Relaxed structures from a DFT study of interstitial H in amorphous Ga2O3

They can include metastable forms and reference structures, such as a clean host or a free molecule. Learned potentials proposed many of the starting structures, and made any amorphous part.

A periodic cell (Ga72HO108, charge -1), relaxed in r2SCAN:
181
Lattice="12.9577 0 0 0 12.9577 0 0 0 12.9577" pbc="T T T"
O 5.057 3.17 0.006
Ga 9.146 2.069 0.101
O 8.055 7.217 0.203
O 11.703 12.416 0.239
O 1.568 5.27 0.336
O 10.437 8.903 0.31
Ga 8.078 11.88 0.361
O 8.147 3.554 0.63
O 2.92 8.133 0.631
O 4.882 10.954 0.562
O 10.633 3.061 0.699
O 0.173 7.739 0.675
Ga 0.51 12.003 0.686
O 2.304 2.885 0.767
Ga 6.4 4.033 0.938
Ga 9.689 4.746 0.891
O 11.461 5.573 0.904
O 5.803 8.367 0.883
O 9.104 0.535 0.986
Ga 3.94 1.983 1.032
Ga 1.44 8.744 1.52
O 9.336 11.028 1.471
O 6.338 5.784 1.612
O 0.997 10.451 1.604
O 6.903 12.173 1.814
Ga 4.32 8.28 1.877
Ga 10.527 12.454 1.883
Ga 1.606 4.228 1.962
Ga 12.389 6.667 2.027
Ga 7.992 7.05 2.059
Ga 10.351 9.575 2.122
Ga 11.408 2.938 2.333
O 0.806 12.799 2.306
O 9.111 5.582 2.402
Ga 5.371 11.245 2.351
O 0.283 2.996 2.554
O 11.57 10.974 2.639
O 11.374 1.109 2.737
O 6.206 3.374 2.699
O 8.965 8.506 2.779
O 0.825 5.845 2.882
O 11.679 8.108 2.934
Ga 5.441 1.565 3.034
O 4.117 6.84 3.001
O 4.378 9.755 2.987
O 4.587 12.712 3.131
Ga 0.468 1.307 3.314
H 6.997 3.553 3.26
O 2.906 4.41 3.278
O 1.93 8.363 3.307
Ga 0.37 11.164 3.312
Ga 5.698 5.955 3.383
Ga 7.847 12.381 3.376
O 10.712 3.727 3.75
Ga 2.39 6.435 3.743
O 9.621 12.488 3.741
O 7.166 7.006 3.765
O 7.199 1.103 3.881
O 6.876 11.002 4.101
O 2.133 11.331 4.113
O 2.148 1.447 4.177
Ga 9.442 4.903 4.17
Ga 2.938 9.675 4.164
Ga 3.18 12.845 4.278
Ga 10.796 0.689 4.518
Ga 3.159 3.024 4.452
O 7.94 3.891 4.622
Ga 8.752 7.974 4.577
Ga 11.819 8.626 4.674
O 12.621 0.438 4.85
O 4.706 2.017 4.758
O 0.001 10.078 4.837
O 5.279 5.002 4.889
Ga 8.165 2.08 5.144
O 9.775 6.462 5.097
O 10.142 9.303 5.067
O 2.644 6.669 5.537
O 9.843 1.638 5.747
Ga 7.299 10.686 5.808
O 7.729 8.717 5.897
O 3.585 9.556 5.863
O 4.091 12.622 5.884
O 2.804 3.882 6.011
Ga 6.531 4.15 5.968
Ga 3.96 5.499 6.174
O 11.985 7.668 6.212
Ga 5.472 1.029 6.295
O 12.771 2.831 6.296
O 6.85 2.362 6.428
Ga 0.396 1.017 6.526
O 10.224 4.335 6.587
Ga 11.024 6.04 6.614
Ga 0.465 10.491 6.596
O 6.709 12.61 6.633
Ga 4.444 11.003 6.658
O 8.829 11.207 6.74
O 4.837 7.149 6.81
Ga 10.145 9.911 6.789
Ga 6.302 8.214 6.908
O 1.177 12.138 6.897
O 5.96 10.075 6.955
O 12.832 5.577 7.132
Ga 3.172 8.127 7.111
O 1.369 8.957 7.084
Ga 11.009 2.653 7.196
O 7.337 5.13 7.282
O 11.681 10.846 7.32
O 2.033 1.529 7.39
O 4.86 4.285 7.4
Ga 0.489 7.309 7.433
O 11.824 0.842 7.599
Ga 3.338 2.973 7.58
Ga 0.546 3.957 7.608
O 4.588 1.572 7.909
Ga 7.937 12.367 7.99
Ga 9.029 4.698 8.108
Ga 2.464 12.83 8.084
O 2.243 6.831 8.191
O 9.831 8.921 8.282
O 3.779 11.545 8.28
O 10.218 6.201 8.378
Ga 11.285 12.301 8.434
O 9.536 2.841 8.453
O 2.159 4.087 8.557
O 6.938 7.998 8.659
O 12.25 3.271 8.817
Ga 6.122 4.702 8.796
O 4.147 8.759 8.803
O 9.554 12.94 8.843
O 12.589 7.932 9.009
Ga 8.272 9.161 9.256
O 7.642 10.905 9.311
O 7.113 0.588 9.408
Ga 2.795 5.629 9.541
Ga 10.742 7.612 9.478
Ga 5.455 1.491 9.584
O 7.871 4.811 9.613
O 4.81 5.906 9.613
Ga 5.378 7.673 9.651
Ga 3.695 10.32 9.654
O 1.685 12.693 9.732
Ga 9.457 1.64 9.792
O 1.888 9.951 9.824
O 5.55 3.306 10.013
O 11.918 11.757 10.122
Ga 0.986 8.35 10.208
Ga 12.576 2.544 10.433
O 4.261 0.513 10.569
O 9.262 8.393 10.628
Ga 0.723 11.222 10.565
Ga 7.602 12.168 10.653
O 11.118 1.402 10.788
O 2.05 6.97 10.856
O 2.998 4.405 11.018
O 4.77 10.716 11.057
O 1.272 2.059 11.191
O 11.587 7.025 11.206
Ga 2.421 0.596 11.282
O 8.614 2.391 11.282
Ga 8.183 4.27 11.309
O 5.945 8.102 11.319
O 0.054 9.495 11.415
O 12.777 4.076 11.524
Ga 4.822 4.367 11.513
Ga 10.992 12.607 11.519
O 9.208 12.223 11.586
O 6.632 5.027 12.01
O 9.747 5.021 11.965
Ga 11.588 5.36 11.98
Ga 1.659 3.698 12.128
O 1.363 12.087 12.079
O 6.662 12.669 12.123
Ga 4.816 12.35 12.167
Ga 11.939 8.418 12.388
Ga 8.789 8.715 12.383
Ga 5.747 9.678 12.413
O 7.595 10.145 12.392
O 4.427 6.013 12.529
Ga 2.691 6.546 12.572
Ga 6.155 6.792 12.751
O 3.484 0.499 12.917

A periodic cell (Ga72HO108, charge -1), relaxed in HSE06:
181
Lattice="12.9577 0 0 0 12.9577 0 0 0 12.9577" pbc="T T T"
O 5.059 3.18 0.003
Ga 9.141 2.073 0.111
O 8.043 7.231 0.209
O 11.698 12.416 0.245
O 1.581 5.268 0.336
O 10.434 8.902 0.307
Ga 8.079 11.873 0.356
O 4.879 10.952 0.541
O 8.136 3.566 0.595
O 2.908 8.124 0.634
O 10.61 3.065 0.739
O 0.162 7.741 0.689
Ga 0.498 11.996 0.696
O 2.318 2.891 0.76
Ga 6.394 4.04 0.939
Ga 9.688 4.75 0.894
O 11.455 5.583 0.906
O 5.784 8.365 0.867
O 9.101 0.533 0.981
Ga 3.949 1.983 1.02
Ga 1.436 8.739 1.523
O 9.343 11.03 1.463
O 6.324 5.783 1.613
O 0.993 10.445 1.606
O 6.91 12.142 1.811
Ga 4.312 8.279 1.869
Ga 10.523 12.456 1.884
Ga 1.617 4.224 1.959
Ga 12.389 6.658 2.04
Ga 7.994 7.066 2.058
Ga 10.35 9.577 2.116
Ga 5.359 11.247 2.323
O 0.781 12.786 2.317
Ga 11.423 2.951 2.354
O 9.085 5.582 2.391
O 0.299 2.979 2.538
O 11.568 10.968 2.637
O 6.233 3.356 2.687
O 11.363 1.125 2.751
O 8.979 8.506 2.788
O 0.839 5.843 2.874
O 11.683 8.097 2.947
Ga 5.453 1.557 3.025
O 4.116 6.848 3.003
O 4.377 9.757 2.972
O 4.588 12.705 3.116
Ga 0.476 1.303 3.317
H 7.012 3.551 3.251
O 2.911 4.404 3.274
O 1.938 8.363 3.304
Ga 0.368 11.15 3.312
Ga 5.7 5.978 3.381
Ga 7.85 12.367 3.368
O 10.796 3.853 3.729
Ga 2.395 6.43 3.743
O 7.159 7.035 3.748
O 9.625 12.485 3.735
O 7.212 1.095 3.86
O 6.889 11.008 4.113
O 2.137 11.328 4.106
O 2.162 1.438 4.159
Ga 9.445 4.923 4.157
Ga 2.945 9.676 4.153
Ga 3.191 12.839 4.269
Ga 3.173 3.011 4.435
Ga 10.802 0.673 4.519
O 7.963 3.887 4.608
Ga 8.743 7.985 4.587
O 4.712 1.997 4.742
Ga 11.814 8.622 4.68
O 12.948 10.081 4.842
O 12.625 0.462 4.857
O 5.31 5.013 4.885
Ga 8.164 2.075 5.124
O 9.747 6.466 5.112
O 10.144 9.293 5.093
O 2.658 6.65 5.535
O 9.851 1.66 5.71
Ga 7.291 10.708 5.821
O 7.71 8.734 5.894
O 3.569 9.549 5.857
O 4.105 12.611 5.869
O 2.839 3.867 5.994
Ga 6.555 4.153 5.961
Ga 3.982 5.49 6.164
O 12 7.637 6.194
Ga 5.476 1.025 6.288
O 12.773 2.836 6.328
O 6.85 2.363 6.396
Ga 0.388 1.022 6.539
O 10.229 4.338 6.604
Ga 11.02 6.037 6.622
Ga 0.451 10.486 6.602
O 6.728 12.625 6.633
Ga 4.415 10.996 6.655
O 4.838 7.16 6.798
Ga 10.135 9.917 6.802
O 8.824 11.21 6.756
Ga 6.288 8.241 6.911
O 5.943 10.095 6.949
O 1.154 12.134 6.908
Ga 3.164 8.113 7.1
O 1.357 8.955 7.086
Ga 11.009 2.657 7.192
O 12.819 5.577 7.175
O 7.346 5.105 7.295
O 11.671 10.847 7.333
O 2.033 1.515 7.395
O 4.868 4.292 7.396
Ga 0.48 7.308 7.446
O 11.807 0.837 7.592
Ga 3.341 2.971 7.566
Ga 0.535 3.961 7.642
O 4.599 1.585 7.893
Ga 7.935 12.373 8.002
Ga 9.034 4.693 8.121
Ga 2.43 12.817 8.099
O 2.236 6.836 8.193
O 9.826 8.92 8.288
O 3.745 11.535 8.272
O 10.21 6.205 8.382
Ga 11.281 12.303 8.445
O 9.553 2.837 8.457
O 2.172 4.092 8.539
O 6.928 8.02 8.656
O 12.26 3.253 8.844
Ga 6.124 4.691 8.797
O 4.142 8.757 8.797
O 9.552 12.947 8.861
O 12.583 7.934 9.019
Ga 8.271 9.165 9.258
O 7.655 10.91 9.32
O 7.094 0.579 9.407
Ga 2.803 5.631 9.533
Ga 10.736 7.61 9.481
Ga 5.445 1.489 9.575
O 7.873 4.784 9.621
O 4.812 5.909 9.6
Ga 5.375 7.675 9.646
Ga 3.687 10.313 9.648
O 1.674 12.686 9.75
Ga 9.492 1.651 9.802
O 1.885 9.948 9.85
O 5.54 3.303 10.011
O 11.918 11.759 10.131
Ga 0.98 8.35 10.215
Ga 12.583 2.541 10.46
O 4.252 0.511 10.557
O 9.26 8.394 10.627
Ga 0.718 11.217 10.586
Ga 7.609 12.181 10.651
O 11.132 1.393 10.803
O 2.046 6.971 10.853
O 2.997 4.413 11.011
O 4.763 10.711 11.046
O 1.283 2.065 11.196
O 11.583 7.02 11.21
Ga 2.419 0.595 11.288
O 8.636 2.388 11.285
Ga 8.181 4.265 11.325
O 5.938 8.101 11.312
O 0.044 9.487 11.421
O 12.773 4.07 11.549
Ga 4.822 4.369 11.509
Ga 10.989 12.601 11.527
O 9.208 12.219 11.59
O 6.627 5.037 12.002
O 9.75 5.015 11.973
Ga 11.586 5.359 11.989
Ga 1.669 3.704 12.128
O 1.348 12.095 12.092
Ga 4.816 12.344 12.148
O 6.66 12.657 12.118
Ga 11.935 8.407 12.395
Ga 8.788 8.715 12.38
Ga 5.749 9.677 12.4
O 7.594 10.138 12.394
O 4.424 6.016 12.515
Ga 2.692 6.545 12.563
Ga 6.148 6.793 12.745
O 3.497 0.501 12.902
